Relaxed structures from a DFT study of the aqueous cleavage of the Si-O bond of Si(OH)3-OSiH3 (a cluster model of SiO2) by HF with HCl; 3 further explicit waters, its parts already together

They can include metastable forms and fragments. Learned potentials proposed many of the starting structures.

The reactants' complex (1 Cl, 1 F, 14 H, 7 O and 2 Si atoms, singlet), relaxed in B3LYP-D4 in a continuum of water:
25
pbc="F F F"
O 1.479 0.32 0.355
Si 0.831 -0.629 -0.784
O 0.094 -1.963 -0.16
O -0.364 0.225 -1.532
O 1.962 -1.056 -1.845
Si 3.5 -1.101 -2.44
F -3.495 -0.204 0.919
Cl 0.19 0.569 3.16
O -2.222 1.616 -0.278
O -1.718 -1.44 1.838
O -1.078 2.914 1.56
H 1.072 0.396 1.255
H 0.645 -2.714 0.117
H -0.765 -0.135 -2.34
H 3.951 -2.511 -2.471
H 3.488 -0.543 -3.811
H 4.394 -0.3 -1.572
H -2.65 -0.81 1.366
H -1.743 2.176 0.463
H -2.784 0.91 0.192
H -1.508 1.118 -0.782
H -1.148 -0.802 2.352
H -1.137 -1.742 1.095
H -0.632 2.231 2.122
H -0.362 3.476 1.22

The products' complex (1 Cl, 1 F, 14 H, 7 O and 2 Si atoms, singlet), relaxed in B3LYP-D4 in a continuum of water:
25
pbc="F F F"
O 1.691 0.091 0.996
Si 0.538 -0.213 2.123
O -0.541 -1.202 1.446
O -0.036 1.125 2.822
O 1.365 -1.138 -1.362
Si 1.11 -2.787 -1.26
F 1.223 -1.045 3.312
Cl -1.976 2.817 1.17
O -0.5 0.54 -2.034
O 0.234 2.761 -1.037
O -2.281 0.058 -0.212
H 1.094 2.668 -0.597
H -1.226 -0.835 0.832
H -0.654 1.719 2.316
H 1.727 -3.404 -2.455
H -0.344 -3.072 -1.256
H 1.738 -3.303 -0.022
H -0.421 2.869 -0.302
H 2.398 0.735 1.159
H -1.264 0.295 -1.409
H 0.234 -0.138 -1.856
H -0.154 1.452 -1.674
H 1.602 -0.673 -0.518
H -3.177 -0.262 -0.403
H -2.379 0.944 0.222

An intermediate (1 Cl, 1 F, 14 H, 7 O and 2 Si atoms, singlet), relaxed in B3LYP-D4 in a continuum of water:
25
pbc="F F F"
O 1.415 1.267 -0.122
Si 0.574 0.02 -0.875
O -0.939 0.489 -0.102
O 0.409 -1.476 -0.079
O -0.066 0.292 -2.385
Si 0.494 0.191 -3.93
F 2.048 -0.576 -1.564
Cl -1.524 -1.685 3.808
O 1.161 1.92 2.507
O -1.193 0.923 2.314
O -1.548 -2.517 0.984
H 2.356 1.287 -0.352
H -1.424 1.173 -0.585
H -0.704 -2.038 0.51
H 0.831 -1.207 -4.294
H 1.686 1.051 -4.131
H -0.596 0.667 -4.816
H -1.114 0.695 1.262
H -1.282 0.067 2.833
H 1.128 -2.11 -0.227
H 1.327 1.761 1.542
H -0.287 1.344 2.539
H 1.181 2.883 2.621
H -2.364 -2.179 0.572
H -1.569 -2.244 1.971

An intermediate (1 Cl, 1 F, 14 H, 7 O and 2 Si atoms, singlet), relaxed in B3LYP-D4 in a continuum of water:
25
pbc="F F F"
O 1.534 0.586 -0.565
Si 1.164 -1.04 -0.512
O 1.215 -1.905 -1.921
O 0.42 -1.628 0.848
O -0.602 -0.479 -1.186
Si -1.013 -0.186 -2.807
F 2.681 -1.509 0.025
Cl -2.686 -0.834 0.878
O 0.857 -0.004 3.053
O -0.11 2.574 0.21
O -1.103 1.389 2.2
H 2.442 0.797 -0.301
H 2.06 -2.344 -2.1
H -0.555 -1.586 0.928
H -2.211 0.681 -2.753
H -1.326 -1.454 -3.495
H 0.128 0.509 -3.428
H -1.716 0.694 1.815
H 0.705 -0.44 3.907
H -0.315 0.861 2.614
H -1.367 -0.506 -0.526
H 0.479 1.87 -0.169
H -0.78 2.752 -0.469
H 0.818 -0.72 2.376
H -0.718 1.918 1.38

An intermediate (1 Cl, 1 F, 14 H, 7 O and 2 Si atoms, singlet), relaxed in B3LYP-D4 in a continuum of water:
25
pbc="F F F"
O 0.517 0.602 2.887
Si -0.374 0.646 1.491
O 0.79 -0.688 0.871
O 0.129 1.606 0.202
O -1.593 -0.424 1.198
Si -3.24 -0.403 1.201
F -1.417 1.865 2.064
Cl 3.782 -0.195 0.564
O 1.389 -0.366 -3.112
O 2.122 1.329 -1.381
O 0.011 -1.948 -1.339
H 0.241 1.25 3.552
H 1.777 -0.528 0.832
H -0.273 2.488 0.175
H -3.756 0.662 0.306
H -3.692 -1.723 0.701
H -3.766 -0.192 2.571
H 0.242 -2.892 -1.351
H 1.831 0.66 -2.125
H 0.515 -1.176 0.042
H 0.801 0.012 -3.786
H 2.79 0.846 -0.791
H 1.304 1.476 -0.781
H 0.83 -0.986 -2.583
H -0.958 -1.922 -1.404
